Relaxed structures from a DFT study of interstitial Ag in SiO2 (P3221)

They can include metastable forms, forms that only their symmetry keeps from distorting, and reference structures, such as a clean host or a free molecule. Many lattices were held, and may come from another functional. Learned potentials proposed many of the starting structures, and made any amorphous part.

A supercell with the defect (1 Ag, 96 O and 48 Si atoms, charge +1), relaxed in r2SCAN:
145
Lattice="-12.2981 4.2602 0 -2.4596 -12.7805 0 7.3788 4.2602 10.8321" pbc="T T T"
Si -6.032 -10.56 0.007
Si -3.599 -6.254 0.014
Si -13.497 -6.242 0.02
Si -8.333 -6.042 0.01
Si -10.995 -1.975 0.023
Si -6.075 -2.015 0.025
O -11.967 -6.052 0.519
O -2.134 -6.016 0.641
O -9.527 -1.729 0.646
O -7.273 2.436 0.575
O -12.007 2.498 0.639
O -4.615 -1.776 0.659
O -4.631 -10.436 0.77
O -6.975 -5.769 0.796
O -9.471 -6.652 1.016
O -4.745 1.777 1.017
O -2.153 -2.531 1.149
O -4.586 -6.777 1.189
O -11.983 -2.472 1.205
O -7.075 -2.518 1.189
O -9.645 1.527 1.21
O -2.112 -10.925 1.279
Si -10.949 -6.481 1.702
Si -6.176 1.98 1.71
Si -1.163 -6.53 1.827
Si -8.537 -2.253 1.814
Si -3.6 -2.278 1.811
Si -11.069 1.965 1.842
Si -3.581 -10.798 1.939
Si -6.007 -6.487 1.889
O -11.419 -7.911 2.287
O -6.655 -7.876 2.392
O -1.697 -7.924 2.439
O -9.082 -3.64 2.43
O -6.631 0.595 2.389
O -4.112 -3.655 2.477
O 0.617 -3.604 2.524
O -1.529 0.582 2.63
O -6.087 3.137 2.83
O -10.935 -5.391 2.886
O 1.447 -1.121 2.924
O -3.593 -9.619 3.048
O -1.153 -5.45 3.032
O -8.473 -1.158 3.002
O -3.512 -1.139 2.952
O -5.882 -5.474 3.133
Si -7.609 -8.53 3.529
Si -9.89 4.3 3.494
Si -10.022 -4.255 3.589
Si -7.527 0.001 3.601
Si -2.61 -8.487 3.653
Si -0.258 -4.285 3.689
Si -5.001 -4.245 3.69
Si -2.599 -0.031 3.68
O -8.585 -7.403 4.147
O 1.493 1.213 4.111
O -3.566 1.137 4.231
O -8.438 1.175 4.221
O -3.474 -7.301 4.329
O -10.964 -3.129 4.259
O -5.966 -3.097 4.284
O -1.219 -3.187 4.372
O -9.095 -4.901 4.743
O -4.235 3.619 4.703
O -8.924 3.724 4.652
O -1.657 -9.122 4.795
O 0.743 -4.885 4.806
O -6.563 -0.59 4.761
O -4.05 -4.783 4.882
O -1.796 -0.685 4.919
Si -8.581 -6.308 5.338
Si 1.329 2.238 5.349
Si -8.454 2.344 5.337
Si 1.305 -6.263 5.422
Si -6.062 -1.967 5.433
Si -3.639 2.277 5.376
Si -3.565 -6.193 5.503
Si -1.239 -2.066 5.533
O -7.076 -6.157 5.896
O -9.516 -1.764 6.022
O -6.997 2.532 5.996
O -2.166 2.562 5.98
O 0.246 -1.814 6.106
O -4.62 -1.742 6.134
O 2.746 2.471 6.074
O -2.131 -5.94 6.202
O 0.265 1.622 6.404
O 2.815 -2.329 6.501
O -4.61 -6.691 6.638
O 0.344 -6.745 6.634
O -7.064 -2.471 6.595
O -4.582 1.766 6.59
O -7.074 5.995 6.552
O -2.199 -2.588 6.736
Si -6.137 -6.559 7.14
Si -1.152 1.968 7.093
Si -8.537 -2.253 7.212
Si 1.376 -2.208 7.185
Si -6.057 2.001 7.2
Si 3.775 1.979 7.217
Si -1.08 -6.443 7.318
Si -3.672 -2.275 7.319
O -9.037 -3.65 7.84
O 1.052 -3.662 7.819
O -6.621 0.62 7.823
O -1.775 0.631 7.752
O -4.137 4.844 7.835
O 3.271 0.6 7.88
O -1.622 -7.78 8.016
O -4.268 -3.64 8.004
O -6.276 -5.365 8.237
O -0.945 3.06 8.26
O 3.801 -5.393 8.378
O -0.918 -5.263 8.45
O 1.381 -1.13 8.388
O -6.017 3.099 8.387
O 3.848 3.109 8.369
O -3.532 -1.181 8.504
Si 2.325 -8.527 9.004
Si -5.36 -4.322 9.017
Si 0.164 -4.192 9.033
Si -7.55 0.015 9.004
Si -2.602 0.048 9.006
Si 2.323 0.007 9.044
Si -0.136 4.21 9.025
Si -5.081 4.251 9.013
O 1.399 -7.365 9.631
O -1.232 5.227 9.646
O -6.009 5.414 9.634
O -6.2 -3.171 9.745
O 3.828 -3.097 9.663
O -0.664 -2.933 9.694
O -3.541 1.156 9.697
O 1.375 1.152 9.668
Ag -2.625 -3.966 9.909
O -1.532 -0.48 10.112
O -4.501 -5.141 10.165
O 1.019 -4.842 10.216
O -6.611 -0.614 10.164
O 3.235 -0.609 10.227
O 0.758 3.63 10.234
O 5.697 3.646 10.192
O -4.148 3.657 10.195
Si 6.213 2.252 10.816
Si -1.364 6.294 10.829
